Relaxed point defects in NaSiSe2 (P-1)

Each is one defect in a periodic cell, named by the atoms that it adds and removes. Nearby atoms may have rearranged, and its site needn't be the most stable one. Unless it was free, the lattice is the bulk crystal's, which may come from another functional.

One Si vacancy (Na12Se24Si11, charge -2), relaxed in r2SCAN+rVV10:
47
Lattice="-2.0305 7.756 7.1172 7.7714 8.1812 -0.0211 -3.8074 8.4848 -7.2649" pbc="T T T"
Si 3.848 16.728 -6.146
Se -2.766 10.463 -5.468
Se 1.738 16.657 -5.505
Na 2.646 14.298 -3.875
Na 2.237 10.483 -3.671
Na 2.452 18.68 -3.499
Se -0.011 17.805 -2.396
Se 3.509 16.361 -1.961
Se 0.264 14.289 -1.876
Se -0.391 6.263 -1.785
Se 2.844 8.209 -1.828
Se 3.371 12.29 -1.742
Se -0.487 10.087 -1.617
Se 6.769 10.339 -1.571
Se -4.243 12.222 -1.392
Si 1.327 16.391 -1.349
Si 0.754 8.192 -1.136
Si 1.611 12.969 -0.559
Si 1.014 4.966 -0.414
Na -1.83 18.264 -0.273
Si 1.858 21.346 -0.271
Na -2.282 14.368 -0.229
Na 4.291 6.264 -0.07
Na 4.78 14.444 -0.142
Na 4.162 10.097 0.015
Na -3.231 9.997 0.173
Si 0.248 11.283 0.298
Si -0.349 3.277 0.435
Se 0.196 20.329 0.798
Si 1.245 16.269 1
Si 0.46 8.047 1.125
Se 2.23 14.11 1.354
Se -1.456 12.073 1.483
Se -4.771 14.399 1.471
Se 1.686 6.104 1.564
Se 5.675 12.183 1.56
Se 1.624 9.981 1.719
Se -0.943 16.275 1.659
Se -1.621 8.029 1.849
Se 2.641 17.508 2.188
Na -0.053 13.968 3.29
Na -0.726 5.716 3.563
Na -0.683 10.203 3.659
Se 0.252 7.929 5.287
Se 4.664 14.297 5.346
Se 0.721 12.005 5.538
Si -1.845 7.946 6

One Si vacancy (Na12Se24Si11, charge -4), relaxed in r2SCAN+rVV10:
47
Lattice="-2.0305 7.756 7.1172 7.7714 8.1812 -0.0211 -3.8074 8.4848 -7.2649" pbc="T T T"
Se 1.322 12.433 -5.57
Se -2.629 10.788 -5.53
Se 0.797 16.5 -4.267
Na 2.869 14.347 -4.018
Na 2.814 18.61 -3.768
Na 2.118 10.423 -3.646
Se 0.262 14.055 -1.992
Se 3.598 16.33 -2.019
Si 1.306 16.37 -1.96
Se -0.372 6.4 -1.926
Se 2.958 8.226 -1.819
Se -3.788 12.271 -1.814
Se -0.314 10.19 -1.654
Se 3.461 12.219 -1.714
Se 0.257 18.586 -1.749
Se 6.68 10.176 -1.375
Si 0.828 8.236 -1.182
Si 1.69 12.973 -0.607
Si 0.899 4.967 -0.5
Si 2.373 21.222 -0.454
Na -2.246 14.28 -0.325
Na 4.884 14.365 -0.248
Na -2.984 10.082 -0.131
Na -2.313 18.257 -0.119
Na 4.272 6.188 0.093
Na 4.228 10.093 0.199
Si 0.972 19.518 0.226
Si -0.368 3.253 0.423
Si 0.371 11.309 0.358
Si 1.058 16.2 0.444
Si 0.482 8.057 1.069
Se 2.299 14.341 1.206
Se -4.585 14.013 1.414
Se 2.291 17.958 1.4
Se 1.577 6.087 1.507
Se -1.376 12.039 1.494
Se -0.937 16.166 1.485
Se 5.656 12.216 1.599
Se -1.64 8.083 1.716
Se 1.668 9.932 1.76
Na 0.019 13.979 3.224
Na -0.877 5.864 3.62
Na -0.837 10.017 3.86
Se 0.207 7.86 5.448
Se 0.646 12.067 5.444
Se 4.728 14.118 5.635
Si -1.693 7.8 6.881

One Si vacancy (Na12Se24Si11, charge +1, atomic moments summing to 0.6 μB), loosely relaxed in r2SCAN+rVV10:
47
Lattice="-2.0305 7.756 7.1172 7.7714 8.1812 -0.0211 -3.8074 8.4848 -7.2649" pbc="T T T"
Si 3.733 16.528 -6.187
Se -2.85 10.252 -5.502
Se 1.643 16.458 -5.443
Na 2.715 14.4 -3.643
Na 2.579 18.668 -3.625
Na 1.945 10.52 -3.351
Se 0.075 18.247 -2.061
Se 2.884 8.263 -1.866
Se 3.496 16.503 -1.851
Se -0.348 6.278 -1.775
Se 0.241 14.478 -1.835
Se -3.772 12.263 -1.713
Se -0.423 10.182 -1.556
Se 6.72 10.203 -1.6
Se 3.328 12.407 -1.64
Si 1.359 16.462 -1.258
Si 0.786 8.224 -1.128
Si 2.263 21.219 -0.662
Si 0.998 4.937 -0.371
Si 1.601 13.145 -0.45
Na 4.196 6.327 -0.173
Na -2.388 18.066 -0.162
Na -2.256 14.359 -0.129
Na 4.876 14.443 -0.134
Na 4.129 10.089 0.059
Se 0.772 19.499 0.12
Na -3.009 10.073 0.155
Si -0.381 3.174 0.403
Si 0.27 11.375 0.394
Si 1.059 16.37 1.041
Si 0.469 8.087 1.133
Se 2.852 22.28 1.36
Se 5.658 12.104 1.537
Se 2.241 14.394 1.473
Se 1.672 6.122 1.575
Se -1.447 12.124 1.582
Se -1.63 8.057 1.836
Se 1.645 10.016 1.759
Se -1.051 16.374 1.753
Se 2.252 18.221 1.885
Na -0.69 5.705 3.38
Na -0.027 13.92 3.394
Na -0.681 10.176 3.711
Se 0.188 7.779 5.275
Se 4.676 14.053 5.269
Se 0.752 11.955 5.638
Si -1.915 7.807 5.96

One Si vacancy (Na12Se24Si11, charge -3, atomic moments summing to 0.5 μB), relaxed in r2SCAN+rVV10:
47
Lattice="-2.0305 7.756 7.1172 7.7714 8.1812 -0.0211 -3.8074 8.4848 -7.2649" pbc="T T T"
Se -2.776 10.349 -5.731
Se 1.341 12.487 -5.544
Se 0.734 16.524 -4.211
Na 2.836 14.381 -3.969
Na 2.781 18.614 -3.708
Na 2.116 10.439 -3.618
Se 0.283 14.044 -1.982
Se 3.599 16.34 -2.008
Se -0.375 6.343 -1.891
Si 1.307 16.385 -1.939
Se 2.947 8.209 -1.812
Se -3.766 12.307 -1.778
Se 3.474 12.213 -1.681
Se 0.299 18.653 -1.727
Se -0.321 10.157 -1.634
Se 6.68 10.069 -1.4
Si 0.822 8.201 -1.166
Si 1.688 12.961 -0.582
Si 0.921 4.925 -0.496
Si 2.35 21.284 -0.5
Na -2.182 14.289 -0.315
Na 4.88 14.362 -0.22
Na -2.972 10.051 -0.12
Na -2.237 18.286 -0.105
Na 4.265 6.209 0.071
Na 4.197 10.083 0.219
Si 0.989 19.56 0.259
Si -0.393 3.192 0.365
Si 0.351 11.293 0.373
Si 1.056 16.215 0.46
Si 0.467 8.02 1.085
Se -4.711 14.427 1.235
Se 2.289 14.35 1.219
Se 2.296 17.982 1.411
Se 1.593 6.045 1.507
Se -1.397 12.042 1.513
Se -0.939 16.192 1.498
Se 5.708 12.17 1.611
Se -1.648 8.051 1.745
Se 1.641 9.905 1.776
Na 0.025 13.98 3.231
Na -0.849 5.861 3.592
Na -0.836 10.054 3.811
Se 0.262 7.893 5.412
Se 0.666 12.032 5.457
Se 4.743 14.217 5.613
Si -1.572 7.82 6.791

One Se vacancy (Na12Se23Si12, charge +2), relaxed in r2SCAN+rVV10:
47
Lattice="-2.0305 7.756 7.1172 7.7714 8.1812 -0.0211 -3.8074 8.4848 -7.2649" pbc="T T T"
Si 3.766 16.656 -6.181
Se 1.671 16.419 -5.49
Se -2.858 10.358 -5.445
Na 2.426 18.567 -3.762
Na 2.815 14.345 -3.703
Na 1.954 10.494 -3.391
Se 2.909 8.256 -1.907
Se 0.278 14.36 -1.942
Se 3.529 16.459 -1.901
Se -0.303 6.257 -1.782
Se 0.196 18.229 -1.815
Se 3.4 12.36 -1.695
Se -0.413 10.145 -1.583
Se 6.808 10.319 -1.612
Se -4.203 11.952 -1.484
Si 1.403 16.277 -1.293
Si 0.82 8.205 -1.149
Si 1.66 13.062 -0.51
Si 2.003 21.512 -0.502
Si 1.05 4.954 -0.36
Si 1.645 19.282 -0.389
Na 4.175 6.358 -0.213
Na 4.923 14.422 -0.159
Na -2.176 14.37 -0.113
Na -2.401 18.032 -0.087
Na 4.164 10.063 0.021
Na -2.87 9.91 0.229
Si 0.3 11.338 0.35
Si -0.371 3.259 0.427
Si 1.043 16.217 0.972
Si 0.523 8.078 1.121
Se -4.829 14.275 1.4
Se 2.279 14.298 1.437
Se -1.434 12.101 1.506
Se 5.626 12.118 1.544
Se 1.729 6.129 1.584
Se 2.179 18.215 1.579
Se 1.681 10.017 1.734
Se -1.024 16.282 1.766
Se -1.566 8.02 1.862
Na -0.714 5.706 3.344
Na 0.001 13.856 3.392
Na -0.606 10.198 3.684
Se 4.652 14.263 5.23
Se 0.247 7.715 5.282
Se 0.8 11.92 5.674
Si -1.856 7.935 5.963

One Se vacancy (Na12Se23Si12, charge -2), loosely relaxed in r2SCAN+rVV10:
47
Lattice="-2.0305 7.756 7.1172 7.7714 8.1812 -0.0211 -3.8074 8.4848 -7.2649" pbc="T T T"
Si -3.639 8.668 -5.733
Se 1.193 12.44 -5.696
Se 1.79 16.612 -5.508
Na 2.663 14.333 -3.94
Na 2.564 18.66 -3.672
Na 1.97 10.561 -3.55
Se -0.378 6.372 -1.946
Se 2.922 8.289 -1.921
Se 0.267 14.374 -1.892
Se 3.506 16.35 -1.918
Se -3.791 12.231 -1.795
Se 3.392 12.347 -1.697
Se 0.172 18.239 -1.715
Se 6.75 10.149 -1.636
Se -0.379 10.211 -1.649
Si 1.4 16.323 -1.259
Si 0.807 8.228 -1.25
Si 2.288 21.174 -0.562
Si 0.894 4.862 -0.522
Si 1.666 13.066 -0.518
Na -2.312 14.309 -0.211
Na 4.959 14.351 -0.18
Na 4.259 6.311 -0.089
Na -2.981 10.061 -0.026
Na -2.542 18.235 0.032
Na 4.29 10.087 0.062
Si 0.882 19.461 0.21
Si 0.319 11.334 0.327
Si -0.239 3.031 0.438
Si 0.479 8.052 1.009
Si 1.075 16.192 0.996
Se -4.794 14.009 1.386
Se 2.31 14.259 1.443
Se 1.617 6.098 1.453
Se -1.406 12.075 1.493
Se 5.749 12.16 1.527
Se 2.248 18.114 1.612
Se -1.619 8.086 1.73
Se 1.673 9.961 1.676
Se -1.014 16.169 1.727
Na -0.741 5.795 3.445
Na -0.026 13.893 3.353
Na -0.711 10.104 3.712
Se 0.251 7.866 5.372
Se 0.695 12.011 5.447
Se 4.777 14.147 5.453
Si -1.826 7.89 6.295

One Se vacancy (Na12Se23Si12, charge -1, atomic moments summing to 0.5 μB), loosely relaxed in r2SCAN+rVV10:
47
Lattice="-2.0305 7.756 7.1172 7.7714 8.1812 -0.0211 -3.8074 8.4848 -7.2649" pbc="T T T"
Si 3.895 16.885 -6.032
Se 1.215 12.463 -5.662
Se 1.696 16.627 -5.483
Na 2.672 14.325 -3.897
Na 2.547 18.678 -3.601
Na 1.978 10.554 -3.519
Se -0.351 6.27 -1.86
Se 2.919 8.249 -1.913
Se 0.275 14.416 -1.888
Se 3.533 16.374 -1.935
Se 6.719 10.203 -1.698
Se -3.777 12.265 -1.725
Se 3.388 12.356 -1.687
Se 0.221 18.294 -1.678
Se -0.38 10.154 -1.638
Si 0.814 8.18 -1.216
Si 1.431 16.351 -1.245
Si 0.962 4.821 -0.452
Si 1.651 13.071 -0.517
Si 2.291 21.24 -0.542
Na -2.277 14.331 -0.205
Na 4.945 14.352 -0.17
Na 4.253 6.283 -0.109
Na -2.965 10.03 0.002
Na 4.22 10.093 0.031
Na -2.407 18.204 -0.015
Si 0.3 11.324 0.323
Si 0.918 19.496 0.268
Si -0.293 2.982 0.411
Si 0.486 8.031 1.043
Si 1.098 16.204 1.012
Se -4.827 14.231 1.379
Se 2.308 14.254 1.447
Se 1.649 6.075 1.496
Se -1.421 12.07 1.497
Se 5.768 12.107 1.537
Se 2.275 18.124 1.646
Se 1.664 9.962 1.682
Se -0.999 16.177 1.729
Se -1.612 8.045 1.763
Na -0.695 5.752 3.43
Na -0.024 13.865 3.361
Na -0.685 10.135 3.673
Se 0.231 7.87 5.329
Se 4.747 14.109 5.361
Se 0.724 11.967 5.482
Si -1.885 7.877 6.076

One interstitial Si atom (Na12Se24Si13, charge +2), relaxed in r2SCAN+rVV10:
49
Lattice="-2.0305 7.756 7.1172 7.7714 8.1812 -0.0211 -3.8074 8.4848 -7.2649" pbc="T T T"
Si 3.905 16.641 -6.161
Se 1.262 12.522 -5.687
Se -2.772 10.393 -5.512
Se 1.675 16.599 -5.449
Na 2.653 14.196 -3.757
Na 1.919 10.563 -3.533
Na 3.24 18.68 -3.236
Se 2.778 8.103 -2
Se 0.286 14.481 -1.911
Se 3.616 16.292 -1.915
Se -0.51 6.258 -1.832
Se -0.462 10.152 -1.706
Se 3.37 12.366 -1.669
Se 0.437 18.392 -1.683
Se 6.683 10.168 -1.588
Se -3.617 12.45 -1.556
Si 0.694 8.182 -1.244
Si 1.505 16.353 -1.224
Si 0.877 4.963 -0.461
Si 1.609 13.097 -0.525
Si 2.353 21.257 -0.46
Na 4.006 9.969 -0.413
Na 4.135 6.148 -0.229
Na -2.161 14.443 -0.14
Na 4.808 14.395 -0.11
Na -2.244 18.209 -0.08
Na -2.964 9.986 0.069
Si 0.203 11.361 0.233
Si -0.388 3.134 0.351
Si 1.024 19.512 0.386
Si 0.408 8.022 1.025
Si 1.122 16.226 1.035
Se 1.611 6.081 1.491
Se -1.473 12.045 1.498
Se 2.259 14.226 1.465
Se 1.604 9.985 1.6
Se -4.829 14.28 1.555
Se 5.563 11.884 1.684
Se -0.986 16.248 1.706
Se 2.33 18.108 1.74
Se -1.655 7.966 1.827
Si 4.321 10.05 2.647
Na -0.125 13.815 3.294
Na -0.631 5.759 3.515
Na -0.771 10.135 3.611
Se 0.233 7.893 5.295
Se 4.746 14.061 5.411
Se 0.534 11.874 5.516
Si -1.858 7.816 5.973

One interstitial Si atom (Na12Se24Si13, charge +4), relaxed in r2SCAN+rVV10:
49
Lattice="-2.0305 7.756 7.1172 7.7714 8.1812 -0.0211 -3.8074 8.4848 -7.2649" pbc="T T T"
Si 3.78 16.638 -6.101
Se 1.252 12.471 -5.677
Se 1.462 16.384 -5.568
Se -2.822 6.562 -5.534
Se -3.02 10.407 -5.381
Na 2.687 14.212 -3.747
Na 2.078 10.496 -3.494
Na 2.982 18.919 -3.143
Se 0.116 18.144 -2.433
Se 3.54 16.422 -2.097
Se 2.918 8.056 -2.002
Se 0.316 14.336 -1.996
Se -0.453 6.343 -1.757
Se 3.565 12.453 -1.719
Se -0.233 10.155 -1.609
Se 6.588 10.163 -1.549
Se -3.536 12.477 -1.49
Si 1.4 16.354 -1.523
Si 0.879 8.164 -1.155
Si 1.794 13.164 -0.584
Na 3.953 10.022 -0.46
Si 2.422 21.359 -0.496
Si 0.75 4.938 -0.337
Na 4.09 6.005 -0.347
Na 4.842 14.608 -0.218
Na -2.064 14.449 -0.14
Na -2.82 9.993 -0.007
Na -2.457 18.163 0.064
Si 0.441 11.424 0.242
Si -0.616 3.107 0.434
Si 1.19 19.781 0.709
Si 1.034 16.353 0.795
Si 0.578 7.948 1.122
Se 2.309 14.458 1.309
Se -1.231 11.982 1.528
Se 1.651 5.959 1.597
Se 2.414 18.108 1.627
Se -0.982 16.3 1.675
Se -1.514 7.997 1.828
Se 5.217 11.731 1.806
Se 1.823 9.933 1.919
Si 4.212 9.745 2.544
Na -0.041 13.851 3.298
Na -0.609 5.819 3.576
Na -0.87 10.089 3.72
Se 0.167 7.899 5.405
Se 4.746 14.048 5.407
Se 0.359 11.76 5.65
Si -1.934 7.834 6.034

One interstitial Si atom (Na12Se24Si13, charge -2), loosely relaxed in r2SCAN+rVV10:
49
Lattice="-2.0305 7.756 7.1172 7.7714 8.1812 -0.0211 -3.8074 8.4848 -7.2649" pbc="T T T"
Si 3.592 16.66 -6.5
Se -2.893 10.258 -5.606
Se 1.264 12.407 -5.644
Na 2.621 14.34 -3.918
Na 2.582 18.665 -3.598
Na 2.047 10.51 -3.504
Se 3.213 8.208 -2.034
Se 0.234 14.441 -1.928
Se 3.525 16.367 -1.941
Se -0.247 6.382 -1.701
Se -3.689 12.216 -1.709
Se 3.396 12.442 -1.745
Se 0.221 18.228 -1.676
Se -0.956 2.58 -1.591
Se -0.277 10.19 -1.65
Si 1.423 16.315 -1.223
Si 1.102 8.286 -1.076
Si 2.232 21.113 -0.725
Si 1.628 13.096 -0.574
Si 1.088 5.062 -0.304
Na -2.313 14.348 -0.203
Na 4.284 6.212 -0.131
Na 4.257 10.171 -0.099
Na 4.926 14.426 -0.077
Na -2.368 18.139 -0.034
Na -2.855 9.881 0.11
Si 0.341 11.364 0.29
Si 0.948 19.419 0.273
Si -0.316 3.384 0.477
Si 1.116 16.149 1.038
Si 0.386 8.244 1.101
Se -4.993 14.303 1.159
Se 2.279 14.191 1.437
Se -1.412 12.044 1.493
Se 1.745 6.281 1.582
Se 1.829 10.196 1.619
Se 5.387 8.136 1.718
Se 5.704 12.188 1.653
Se -0.988 16.141 1.749
Se 2.302 18.061 1.653
Se -2.131 7.864 2.305
Na -0.009 13.829 3.419
Na -0.568 5.748 3.478
Na -0.567 10.158 3.588
Si 4.076 15.525 3.999
Se 4.393 13.276 5.081
Se 0.081 7.906 5.312
Si -2.169 8.133 5.614
Se 0.712 11.959 5.592

One interstitial Si atom (Na12Se24Si13, charge -4), loosely relaxed in r2SCAN+rVV10:
49
Lattice="-2.0305 7.756 7.1172 7.7714 8.1812 -0.0211 -3.8074 8.4848 -7.2649" pbc="T T T"
Si 3.808 16.529 -6.18
Se 1.141 12.621 -5.764
Se -2.764 10.252 -5.52
Se 1.695 16.552 -5.43
Na 2.606 14.305 -3.785
Na 1.902 10.625 -3.663
Na 2.666 18.615 -3.513
Se 3.094 8.382 -2.162
Se 3.688 16.347 -1.862
Se -0.405 6.15 -1.845
Se 3.344 12.289 -1.814
Se -0.441 10.06 -1.713
Se -3.762 12.349 -1.725
Se 0.397 14.589 -1.682
Se 6.701 10.172 -1.5
Se 0.463 18.263 -1.495
Si 0.918 8.123 -1.166
Si 1.71 16.374 -0.811
Si 1.631 12.932 -0.556
Si 0.947 4.862 -0.451
Si 2.4 21.562 -0.542
Na 4.183 6.354 -0.285
Na -2.177 14.407 -0.183
Na 4.864 14.282 -0.102
Na -2.227 18.108 -0.091
Na -3.038 10.123 0.009
Na 4.154 10.085 -0.011
Si 0.206 11.256 0.204
Si 0.995 19.802 0.269
Si -0.363 3.105 0.361
Si 0.065 7.993 0.962
Se -1.462 12.088 1.43
Se 2.323 13.737 1.443
Se 1.546 6.082 1.465
Si 1.646 16.145 1.541
Se 1.47 9.896 1.617
Se 5.712 12.038 1.595
Se -4.708 14.278 1.661
Se -0.682 16.19 1.717
Se 2.396 18.774 1.704
Se -2.175 8.124 1.942
Na -0.812 5.755 3.342
Na -0.041 13.848 3.327
Si 3.214 16.477 3.381
Na -0.906 10.093 3.69
Se 4.145 14.454 4.568
Se 0.101 7.738 5.254
Se 0.667 11.908 5.462
Si 5.777 15.337 5.949

One interstitial Si atom (Na12Se24Si13, charge +1, atomic moments summing to 0.4 μB), loosely relaxed in r2SCAN+rVV10:
49
Lattice="-2.0305 7.756 7.1172 7.7714 8.1812 -0.0211 -3.8074 8.4848 -7.2649" pbc="T T T"
Si 3.987 16.613 -6.152
Se 1.249 12.567 -5.626
Se 1.761 16.592 -5.572
Se -2.716 10.4 -5.529
Na 2.646 14.263 -3.752
Na 1.858 10.569 -3.508
Na 3.24 18.647 -3.262
Se 2.745 8.148 -1.977
Se -0.507 6.244 -1.865
Se 0.246 14.512 -1.889
Se 3.578 16.294 -1.869
Se -0.532 10.153 -1.711
Se 3.288 12.355 -1.67
Se 6.745 10.121 -1.601
Se -3.623 12.402 -1.562
Se 0.414 18.415 -1.58
Si 0.646 8.193 -1.249
Si 1.464 16.38 -1.179
Si 0.924 4.963 -0.509
Si 1.534 13.085 -0.515
Si 2.364 21.203 -0.428
Na 4.01 9.998 -0.332
Na 4.162 6.188 -0.228
Na 4.794 14.349 -0.132
Na -2.188 14.433 -0.141
Na -2.221 18.229 -0.095
Na -3.013 9.979 0.1
Si -0.316 3.143 0.306
Si 0.127 11.343 0.258
Si 0.993 19.493 0.451
Si 0.339 8.044 1.015
Si 1.092 16.213 1.074
Se 1.594 6.117 1.447
Se 5.692 11.999 1.547
Se -1.544 12.063 1.52
Se 2.218 14.199 1.479
Se 1.533 9.977 1.561
Se -4.767 14.228 1.559
Se -1.025 16.24 1.731
Se -1.722 7.94 1.826
Se 2.297 18.083 1.815
Si 4.563 10.093 2.597
Na -0.147 13.83 3.302
Na -0.627 5.714 3.482
Na -0.751 10.125 3.592
Se 0.298 7.867 5.246
Se 4.796 14.033 5.429
Se 0.607 11.918 5.463
Si -1.78 7.784 5.978

One interstitial Si atom (Na12Se24Si13, charge +3, atomic moments summing to 0.6 μB), loosely relaxed in r2SCAN+rVV10:
49
Lattice="-2.0305 7.756 7.1172 7.7714 8.1812 -0.0211 -3.8074 8.4848 -7.2649" pbc="T T T"
Si 3.883 16.63 -6.131
Se 1.277 12.489 -5.781
Se -2.824 10.387 -5.473
Se 1.611 16.526 -5.431
Na 2.693 14.116 -3.766
Na 1.997 10.556 -3.541
Na 3.257 18.734 -3.198
Se 2.816 8.086 -2
Se 0.306 14.414 -1.959
Se 3.618 16.286 -1.99
Se 0.385 18.337 -1.885
Se -0.515 6.305 -1.774
Se -0.377 10.164 -1.67
Se 3.443 12.359 -1.639
Se -3.56 12.505 -1.567
Se 6.61 10.181 -1.53
Si 1.502 16.315 -1.327
Si 0.753 8.188 -1.195
Si 1.667 13.107 -0.533
Si 2.376 21.298 -0.527
Si 0.818 4.979 -0.391
Na 3.959 9.947 -0.358
Na 4.112 6.11 -0.281
Na -2.124 14.482 -0.151
Na 4.814 14.443 -0.107
Na -2.304 18.195 -0.062
Na -2.914 9.962 0.008
Si 0.278 11.378 0.249
Si 1.048 19.544 0.284
Si -0.464 3.123 0.415
Si 1.106 16.256 0.948
Si 0.469 8.024 1.081
Se 2.268 14.288 1.43
Se 1.634 6.061 1.544
Se -1.43 12.026 1.481
Se -4.85 14.26 1.536
Se 2.346 18.13 1.61
Se -0.976 16.277 1.685
Se -1.616 7.985 1.831
Se 1.635 10.009 1.777
Se 5.468 11.84 1.811
Si 4.343 9.945 2.673
Na -0.149 13.839 3.292
Na -0.623 5.806 3.533
Na -0.889 10.151 3.657
Se 0.187 7.932 5.328
Se 4.734 14.084 5.381
Se 0.433 11.846 5.563
Si -1.906 7.841 5.995

One interstitial Si atom (Na12Se24Si13, charge -1, atomic moments summing to 0.4 μB), loosely relaxed in r2SCAN+rVV10:
49
Lattice="-2.0305 7.756 7.1172 7.7714 8.1812 -0.0211 -3.8074 8.4848 -7.2649" pbc="T T T"
Si 3.654 16.644 -6.507
Se -2.859 10.268 -5.627
Se 1.304 12.431 -5.64
Na 2.681 14.332 -3.892
Na 2.629 18.646 -3.603
Na 1.959 10.532 -3.509
Se 2.935 8.263 -1.897
Se 0.255 14.426 -1.918
Se 3.553 16.352 -1.927
Se -3.667 12.26 -1.752
Se -0.34 6.333 -1.743
Se 3.363 12.366 -1.698
Se -0.996 2.499 -1.581
Se -0.419 10.193 -1.621
Se 0.275 18.226 -1.644
Si 1.453 16.296 -1.209
Si 0.835 8.271 -1.149
Si 2.287 21.091 -0.67
Si 1.613 13.073 -0.542
Si 1.055 5.039 -0.342
Na -2.3 14.419 -0.267
Na 4.295 6.255 -0.151
Na 4.895 14.398 -0.107
Na -2.32 18.181 -0.054
Na -2.963 10.002 0.044
Na 4.216 10.142 -0.018
Si 0.245 11.385 0.322
Si 0.999 19.396 0.32
Si -0.331 3.354 0.465
Si 0.51 8.161 1.103
Si 1.13 16.13 1.05
Se -4.919 14.303 1.179
Se -1.478 12.132 1.501
Se 2.308 14.169 1.456
Se 1.745 6.246 1.586
Se 5.704 12.193 1.65
Se 5.442 8.121 1.699
Se 1.661 10.111 1.706
Se -0.982 16.15 1.732
Se 2.324 18.017 1.723
Se -1.592 8.068 1.842
Na -0.037 13.888 3.404
Na -0.633 5.779 3.484
Na -0.656 10.282 3.649
Si 4.14 15.352 4.13
Se 4.399 13.191 5.146
Se 0.169 7.966 5.247
Si -2.073 8.097 5.608
Se 0.716 12.013 5.575

One interstitial Si atom (Na12Se24Si13, charge -3, atomic moments summing to 0.4 μB), loosely relaxed in r2SCAN+rVV10:
49
Lattice="-2.0305 7.756 7.1172 7.7714 8.1812 -0.0211 -3.8074 8.4848 -7.2649" pbc="T T T"
Si 3.771 16.56 -6.24
Se 1.108 12.594 -5.738
Se -2.806 10.275 -5.557
Se 1.674 16.561 -5.463
Na 2.579 14.316 -3.788
Na 1.959 10.586 -3.663
Na 2.64 18.603 -3.509
Se 2.84 8.228 -1.908
Se -0.387 6.184 -1.839
Se 3.311 12.274 -1.8
Se 3.64 16.339 -1.807
Se -0.49 10.067 -1.697
Se -3.787 12.321 -1.7
Se 0.359 14.591 -1.659
Se 6.684 10.331 -1.523
Se 0.406 18.252 -1.498
Si 0.74 8.144 -1.227
Si 1.657 16.386 -0.778
Si 1.609 12.951 -0.55
Si 2.348 21.544 -0.569
Si 1.001 4.865 -0.445
Na 4.288 6.279 -0.291
Na 4.838 14.236 -0.111
Na -2.226 14.389 -0.147
Na -2.262 18.084 -0.059
Na 4.189 10.097 -0.022
Na -3.069 10.084 0.08
Si 0.196 11.277 0.237
Si 0.947 19.786 0.263
Si -0.391 3.166 0.362
Si 0.426 8.022 1.016
Se 1.693 6.113 1.465
Se -1.48 12.045 1.474
Se 2.303 13.748 1.456
Se 1.579 9.962 1.634
Se 5.706 12.075 1.629
Se -4.768 14.296 1.608
Si 1.584 16.118 1.568
Se -1.687 8.023 1.721
Se 2.393 18.852 1.704
Se -0.733 16.153 1.78
Si 3.297 16.62 3.183
Na -0.024 13.79 3.329
Na -0.711 5.705 3.353
Na -0.922 10.058 3.699
Se 4.08 14.591 4.456
Se 0.075 7.734 5.259
Se 0.678 11.876 5.452
Si 5.754 15.286 5.901

One interstitial Se atom (Na12Se25Si12, charge +2), relaxed in r2SCAN+rVV10:
49
Lattice="-2.0305 7.756 7.1172 7.7714 8.1812 -0.0211 -3.8074 8.4848 -7.2649" pbc="T T T"
Si 3.765 16.658 -6.108
Se 1.135 12.531 -5.681
Se -2.818 10.423 -5.436
Na 2.464 14.329 -3.869
Na 1.798 10.583 -3.617
Na 2.501 18.787 -3.543
Na -2.786 14.01 -3.351
Se 2.944 8.209 -2.151
Se 3.413 16.435 -2.054
Se -0.3 6.255 -1.888
Se 0.147 14.467 -1.894
Se 3.221 12.318 -1.788
Se -0.464 10.085 -1.657
Se 0.184 18.382 -1.67
Se 6.827 10.245 -1.618
Se -3.801 12.219 -1.532
Si 0.88 8.205 -1.383
Si 1.338 16.406 -1.26
Si 1.157 4.955 -0.584
Si 1.533 13.081 -0.574
Na 4.747 14.42 -0.588
Si 2.264 21.236 -0.411
Na 4.091 9.978 -0.279
Na 4.334 6.32 -0.239
Na -3.157 9.941 -0.007
Na -2.282 14.258 0.031
Na -2.307 18.177 0.003
Si -0.163 3.222 0.284
Si 0.227 11.3 0.273
Si 0.853 19.502 0.327
Si 0.787 8.065 0.888
Si 1.041 16.2 1.002
Se 5.63 12.194 1.198
Se 1.93 6.15 1.339
Se 2.283 14.243 1.352
Se -1.443 7.955 1.576
Se 1.74 10.021 1.607
Se -1.499 11.823 1.558
Se -4.886 14.271 1.557
Se 5.439 8.271 1.741
Se -1.051 16.146 1.73
Se 2.189 18.113 1.693
Se -1.71 5.858 2.675
Na -0.031 13.769 3.224
Na -0.526 10.093 3.682
Se 0.286 7.871 5.356
Se 0.841 11.946 5.401
Se 4.77 14.11 5.444
Si -1.814 7.843 6.045

One interstitial Se atom (Na12Se25Si12, charge +4), relaxed in r2SCAN+rVV10:
49
Lattice="-2.0305 7.756 7.1172 7.7714 8.1812 -0.0211 -3.8074 8.4848 -7.2649" pbc="T T T"
Si 3.857 16.548 -6.329
Se -2.778 10.278 -5.656
Se 1.58 12.339 -5.646
Se 1.802 16.451 -5.532
Na 2.954 14.304 -3.841
Na 2.655 18.56 -3.696
Na 1.667 10.473 -3.37
Se 0.303 14.383 -2.027
Se 2.85 8.296 -1.87
Se -3.651 12.222 -1.861
Se 0.18 18.25 -1.875
Se 3.516 16.398 -1.809
Se 6.622 10.295 -1.68
Se 3.411 12.282 -1.74
Se -0.38 6.345 -1.567
Se -0.465 10.12 -1.383
Si 1.385 16.318 -1.304
Si 0.819 8.235 -1.004
Si 2.381 21.249 -0.822
Si 1.66 13.024 -0.69
Na -2.149 14.208 -0.397
Si 1.074 4.956 -0.341
Na 4.355 6.305 -0.232
Na 4.839 14.291 -0.225
Si 0.977 19.514 -0.097
Na -3.06 10.174 0.045
Na -2.297 18.33 -0.049
Na 4.199 10.027 0.056
Si -0.374 3.206 0.361
Si 0.354 11.367 0.443
Si 0.668 16.209 0.91
Se -4.69 14.199 1.131
Si 0.95 8.121 1.295
Se 5.655 12.094 1.514
Se -1.404 12.17 1.515
Se 2.032 14.317 1.548
Se 1.951 6.072 1.611
Se -1.358 16.157 1.657
Se 1.857 10.167 1.844
Se 1.957 18.068 1.76
Se 3.577 16.1 2.075
Se -1.042 8.031 2.523
Na -0.423 5.332 3.252
Na -0.251 13.996 3.519
Na -0.859 10.636 3.778
Se -0.028 7.953 4.734
Se 4.72 14.037 5.064
Se 0.771 12.04 5.558
Si -2.122 7.853 5.786
